Relaxed structures: Fm-3m LaBi(100) on C2/m HgCdO2(100)

2 cells of LaBi(100) on 2 of HgCdO2(100), with [010] along [001]; the film is strained by +4.5% and −2.5% in the plane and +0.0% along its normal. The learned potential PET-MAD placed the film on the substrate, for up to three pairs of terminations. DFT then relaxed up to 6 Å on each side of the interface, with the rest of the substrate held and the rest of the film rigid, and the same atoms of each slab alone.

The interface (8 Bi, 16 Cd, 16 Hg, 8 La and 32 O atoms), relaxed in r2SCAN+rVV10:
80
Lattice="0 6.4658 0 -6.9265 0 0 0 0 48" pbc="T T F"
O -5.194 3.6 6.944
O -1.731 3.6 6.944
Hg -5.194 5.488 7.468
Hg -1.73 5.488 7.468
Cd -3.464 2.368 7.576
Cd 0 2.368 7.576
O -5.196 0.922 8.019
O -1.732 0.922 8.019
O -6.926 2.713 9.82
O -3.463 2.713 9.82
Cd -5.196 1.331 10.355
Cd -1.732 1.331 10.355
Hg -3.463 4.574 10.433
Hg 0 4.574 10.433
O -3.465 6.443 11.026
O -0.002 6.443 11.026
O -5.195 1.889 12.595
O -1.732 1.889 12.595
Cd -3.463 0.526 13.281
Cd 0 0.526 13.281
Hg -5.195 3.759 13.281
Hg -1.732 3.759 13.281
O -5.195 5.628 13.967
O -1.732 5.628 13.967
O -3.463 1.137 15.509
O 0 1.137 15.509
Hg -3.463 3.007 16.195
Hg 0 3.007 16.195
Cd -5.195 6.24 16.195
Cd -1.732 6.24 16.195
O -3.463 4.877 16.881
O 0 4.877 16.881
O -5.195 0.385 18.423
O -1.732 0.385 18.423
Hg -5.195 2.255 19.109
Hg -1.732 2.255 19.109
Cd -3.463 5.488 19.109
Cd 0 5.488 19.109
O -5.195 4.125 19.794
O -1.732 4.125 19.794
O -3.463 6.099 21.337
O 0 6.099 21.337
Hg -3.463 1.503 22.023
Hg 0 1.503 22.023
Cd -5.195 4.736 22.023
Cd -1.732 4.736 22.023
O -3.463 3.373 22.708
O 0 3.373 22.708
O -1.631 5.333 24.183
O -5.162 5.327 24.276
Cd -6.889 3.903 24.875
Cd -3.406 4.049 24.935
Hg -5.095 0.691 25.033
Hg -1.744 0.68 25.005
O -5.074 2.559 25.735
O -1.762 2.583 25.657
O -2.845 5.51 26.712
O -6.843 4.422 27.075
Cd -1.821 3.445 27.69
Hg -0.075 6.274 27.782
Cd -5.407 2.98 27.891
Hg -3.446 6.41 28.439
O -0.2 1.657 28.613
O -3.61 3.57 28.878
La -0.235 1.104 30.876
Bi -0.193 4.334 30.882
Bi -3.739 0.905 31.012
La -3.645 4.13 30.953
La -3.597 0.903 34.338
Bi -0.133 0.952 34.295
Bi -3.597 4.129 34.349
La -0.137 4.182 34.265
Bi -3.594 0.918 37.577
La -0.118 0.917 37.647
La -3.582 4.149 37.647
Bi -0.131 4.151 37.577
La -3.59 0.922 40.779
La -0.127 4.155 40.779
Bi -0.124 0.921 40.935
Bi -3.588 4.154 40.935

The strained slab of Fm-3m LaBi(100) alone (8 Bi and 8 La atoms), relaxed in r2SCAN+rVV10:
16
Lattice="0 6.4658 0 -6.9265 0 0 0 0 23.04" pbc="T T F"
Bi -3.489 0.828 6.516
Bi -0.025 4.061 6.516
La -0.025 0.828 6.673
La -3.489 4.061 6.673
La -3.487 0.824 9.847
La -0.024 4.057 9.847
Bi -0.024 0.824 9.91
Bi -3.487 4.057 9.91
Bi -3.493 0.819 13.15
La -0.017 0.818 13.221
La -3.481 4.051 13.221
Bi -0.029 4.052 13.15
La -3.489 0.823 16.352
La -0.026 4.056 16.352
Bi -0.023 0.823 16.508
Bi -3.486 4.056 16.508
